Relaxed structures: Fm-3m Ir(111) on Pnma BiCuS2(001)

11 cells of Ir(111) on 3 of BiCuS2(001), with [2-31] along [1-10]; the film is strained by +4.5% and −1.3% in the plane and −0.7% along its normal. The learned potential PET-MAD placed the film on the substrate, for up to three pairs of terminations. DFT then relaxed up to 6 Å on each side of the interface, with the rest of the substrate held and the rest of the film rigid, and the same atoms of each slab alone.

The interface (Bi24Cu24Ir66S48), relaxed in r2SCAN+rVV10:
162
Lattice="3.8918 6.1787 0 -7.7835 6.1787 0 0 0 53.76" pbc="T T F"
S -4.865 5.334 6.902
S -0.973 5.334 6.902
S 2.918 5.334 6.902
Cu -0.971 1.258 7.597
Cu -4.863 7.437 7.597
Cu -0.971 7.437 7.597
S 0.976 2.244 8.077
S -2.916 8.422 8.077
S 0.976 8.423 8.077
Bi -2.92 4.765 8.6
Bi 0.972 4.765 8.6
Bi -2.92 10.944 8.6
Bi -0.976 1.469 10.578
Bi -4.868 7.648 10.578
Bi -0.976 7.648 10.578
S -4.865 3.982 11.055
S -0.973 3.983 11.055
S -4.865 10.161 11.055
Cu -2.919 4.657 12.115
Cu 0.973 4.658 12.115
Cu -2.919 10.836 12.115
S -6.811 6.933 12.23
S -2.919 6.933 12.23
S 0.973 6.933 12.23
S -2.919 3.844 14.247
S 0.973 3.844 14.247
S -2.919 10.022 14.247
Cu 0.973 1.568 14.362
Cu -2.919 7.747 14.362
Cu 0.973 7.747 14.362
S -0.973 0.854 15.413
S -4.865 7.033 15.413
S -0.973 7.033 15.413
Bi -4.865 4.52 15.945
Bi -0.973 4.52 15.945
Bi -4.865 10.699 15.945
Bi 0.973 1.659 17.725
Bi -2.919 7.837 17.725
Bi 0.973 7.837 17.725
S -2.919 5.324 18.257
S 0.973 5.324 18.257
S -2.919 11.503 18.257
Cu -4.865 4.611 19.308
Cu -0.973 4.611 19.308
Cu -4.865 10.789 19.308
S -0.973 2.335 19.422
S -4.865 8.514 19.422
S -0.973 8.514 19.422
S -4.865 5.424 21.439
S -0.973 5.424 21.439
S 2.919 5.424 21.439
Cu -0.973 1.521 21.554
Cu -4.865 7.7 21.554
Cu -0.973 7.7 21.554
S 0.973 2.235 22.605
S -2.919 8.414 22.605
S 0.973 8.414 22.605
Bi -2.919 4.748 23.137
Bi 0.973 4.748 23.137
Bi -2.919 10.927 23.137
Bi -0.973 1.431 24.917
Bi -4.865 7.609 24.917
Bi -0.973 7.609 24.917
S -4.865 3.944 25.449
S -0.973 3.944 25.449
S -4.865 10.122 25.449
Cu -2.919 4.657 26.5
Cu 0.973 4.658 26.5
Cu -2.919 10.836 26.5
S -6.811 6.933 26.615
S -2.919 6.933 26.615
S 0.973 6.933 26.615
S -2.919 3.844 28.631
S 0.973 3.844 28.631
S -2.919 10.022 28.631
Cu 0.973 1.568 28.746
Cu -2.919 7.747 28.746
Cu 0.973 7.747 28.746
S 2.916 6.823 29.515
S -4.823 7.013 29.751
S -1.004 7.128 29.751
Bi -4.869 4.527 30.329
Bi -1 4.693 30.302
Bi -4.865 10.501 30.353
Bi 0.751 1.705 31.707
Bi 1.468 7.907 31.731
S -2.929 11.586 32.46
S 1.12 5.518 32.593
S -2.915 5.345 32.904
Bi -2.664 7.961 33.281
S -5.099 8.803 33.571
Cu 3.073 4.896 33.824
Cu -5.153 5.065 33.931
Cu -0.844 5.362 33.883
S -0.31 2.635 34.392
S 0.26 8.419 34.355
Ir -1.992 2.439 35.926
Ir -5.125 9.142 35.908
Ir 0.518 1.253 36.004
Ir -4.488 3.609 35.973
Ir 0.164 4.18 35.989
Ir -2.369 5.297 35.995
Ir -0.213 6.879 35.972
Ir -2.711 8.019 35.976
Ir -3.052 10.911 35.962
Ir 2.273 5.756 36.058
Ir -4.817 6.387 36.067
Ir -2.126 9.543 38.15
Ir -4.6 10.639 38.138
Ir -1.062 1.127 38.176
Ir 1.069 2.789 38.175
Ir -1.414 3.936 38.161
Ir -3.897 5.04 38.162
Ir 0.711 5.629 38.17
Ir -6.36 6.17 38.176
Ir -1.763 6.723 38.16
Ir -4.243 7.886 38.18
Ir 0.363 8.42 38.185
Ir -0.499 2.629 40.341
Ir -2.97 3.754 40.338
Ir 1.632 4.292 40.349
Ir 3.758 5.988 40.347
Ir -5.806 7.666 40.349
Ir -1.221 8.231 40.342
Ir -3.68 9.374 40.349
Ir -5.44 4.848 40.379
Ir -0.843 5.433 40.357
Ir -3.324 6.553 40.351
Ir 1.285 7.124 40.363
Ir 0.427 1.307 42.549
Ir -2.049 2.43 42.549
Ir 0.074 4.115 42.549
Ir -2.403 5.239 42.549
Ir 2.196 5.801 42.549
Ir -4.879 6.362 42.549
Ir -0.28 6.924 42.549
Ir -2.757 8.047 42.549
Ir -5.233 9.171 42.549
Ir -0.634 9.732 42.549
Ir -3.111 10.856 42.549
Ir -1.128 1.117 44.733
Ir 0.994 2.802 44.733
Ir -1.482 3.926 44.733
Ir -3.959 5.049 44.733
Ir 0.641 5.611 44.733
Ir -6.435 6.172 44.733
Ir -1.836 6.734 44.733
Ir -4.312 7.857 44.733
Ir 0.287 8.419 44.733
Ir -2.19 9.543 44.733
Ir -4.666 10.666 44.733
Ir -0.563 2.612 46.87
Ir -3.04 3.735 46.87
Ir 1.559 4.297 46.87
Ir -5.517 4.858 46.87
Ir -0.917 5.42 46.87
Ir 3.682 5.982 46.87
Ir -3.394 6.543 46.87
Ir 1.206 7.105 46.87
Ir -5.87 7.667 46.87
Ir -1.271 8.229 46.87
Ir -3.748 9.352 46.87

The strained slab of Fm-3m Ir(111) alone (Ir66), relaxed in r2SCAN+rVV10:
66
Lattice="3.8918 6.1787 0 -7.7835 6.1787 0 0 0 24" pbc="T T F"
Ir 0.515 1.322 6.593
Ir -1.962 2.447 6.593
Ir -4.438 3.569 6.592
Ir 0.161 4.131 6.593
Ir -2.316 5.255 6.593
Ir 2.284 5.815 6.593
Ir -4.792 6.379 6.593
Ir -0.193 6.941 6.593
Ir -2.669 8.062 6.593
Ir -5.146 9.187 6.593
Ir -3.023 10.873 6.593
Ir -1.048 1.12 8.726
Ir 1.075 2.805 8.726
Ir -1.402 3.929 8.726
Ir -3.879 5.052 8.726
Ir 0.721 5.613 8.726
Ir -6.355 6.175 8.726
Ir -1.756 6.737 8.726
Ir -4.232 7.86 8.726
Ir 0.367 8.422 8.726
Ir -2.11 9.545 8.726
Ir -4.586 10.669 8.726
Ir -0.483 2.628 10.911
Ir -2.959 3.752 10.911
Ir 1.64 4.314 10.911
Ir -5.436 4.875 10.911
Ir -0.837 5.437 10.911
Ir 3.763 5.999 10.911
Ir -3.313 6.56 10.911
Ir 1.286 7.122 10.911
Ir -5.79 7.684 10.911
Ir -1.19 8.245 10.911
Ir -3.667 9.369 10.911
Ir 0.438 1.306 13.111
Ir -2.039 2.43 13.111
Ir 0.084 4.115 13.111
Ir -2.393 5.238 13.111
Ir 2.206 5.8 13.111
Ir -4.869 6.362 13.111
Ir -0.27 6.923 13.111
Ir -2.747 8.047 13.111
Ir -5.223 9.17 13.111
Ir -0.624 9.732 13.111
Ir -3.1 10.855 13.111
Ir -1.118 1.117 15.295
Ir 1.005 2.802 15.295
Ir -1.472 3.925 15.295
Ir -3.949 5.048 15.295
Ir 0.651 5.61 15.295
Ir -6.425 6.172 15.295
Ir -1.826 6.734 15.295
Ir -4.302 7.857 15.295
Ir 0.297 8.419 15.295
Ir -2.18 9.542 15.295
Ir -4.656 10.665 15.295
Ir -0.553 2.611 17.431
Ir -3.03 3.734 17.431
Ir 1.569 4.296 17.431
Ir -5.506 4.858 17.431
Ir -0.907 5.419 17.431
Ir 3.692 5.981 17.431
Ir -3.384 6.543 17.431
Ir 1.216 7.105 17.431
Ir -5.86 7.666 17.431
Ir -1.261 8.228 17.431
Ir -3.738 9.351 17.431
